Tetragonal Mn7NiN2 from first principles

Mn7NiN2 was derived from Mn7PdN2 (P4/mmm; itself a constructed crystal) by replacing Pd by Ni.

Method
Structure relaxed by PBEsol in the program GPAW. Also run on that structure: r2SCAN (Quantum ESPRESSO). Relaxed separately: the machine-learned potential MACE-MPA-0.

Computing times, on virtual CPUs of a shared Intel Xeon server
Method | k-points | One run
PBEsol (GPAW) | 9×9×4 | 12 min on 8 CPUs
r2SCAN (Quantum ESPRESSO) | 9×9×4 | not given
HSE06 (VASP) | 5×5×3 | not given
MACE-MPA-0 | n/a | under 1 s on 1 CPU
PBEsol+DMFT (w2dynamics) | 12×12×6 | not given
One run is the wall time to compute the 10-atom cell from scratch, at fixed geometry with those k-points, plus any analysis of its bands, orbitals and charges, which differs between methods. DMFT's k-points and times are for primitive cells, which can have fewer atoms, and one run covers its bands and all the iterations of its loop.

The formation energy's elemental references include antiferromagnetic fcc Mn. The density of states is a broadened average over interpolated bands, and can be 20% or more from the value at the Fermi level itself. The spins were started parallel, and another order may lie lower.

Structure
{"space_group": "P4/mmm (No. 123)", "abc_angstrom": [3.682, 3.682, 7.589], "angles": [90, 90, 90], "sites": [["N", "2g", 0, 0, 0.2511], ["Mn", "1a", 0, 0, 0], ["Mn", "1b", 0, 0, 0.5], ["Mn", "1c", 0.5, 0.5, 0], ["Mn", "4i", 0, 0.5, 0.2315], ["Ni", "1d", 0.5, 0.5, 0.5]]}

Properties
Property | Method and value
Formation energy (eV/atom) | MACE-MPA-0 gives −0.226
Spin moment per atom (μB) | r2SCAN gives 2.16
Volume per atom (Å³) | MACE-MPA-0 gives 10.47
Bulk modulus (GPa) | MACE-MPA-0 gives 146
Density of states at E_F (states/eV per atom) | r2SCAN gives 0.60

Dynamical mean-field theory (PBEsol+DMFT in w2dynamics; U = 6.8 eV and J = 0.76 eV on Mn d; U = 8.9 eV and J = 0.93 eV on Ni d; a static U of 6 eV on N p) describes the paramagnet at 600 K. Such results depend on U and J, and some true Mott insulators stay metals. The paramagnet is a metal whose carriers scatter off the localised d electrons of Mn, so no mass enhancement is given. It has unscreened d moments of up to 3.0 μB.

Stability
At 0 K, MACE-MPA-0 finds no imaginary vibration in a supercell of 40 atoms.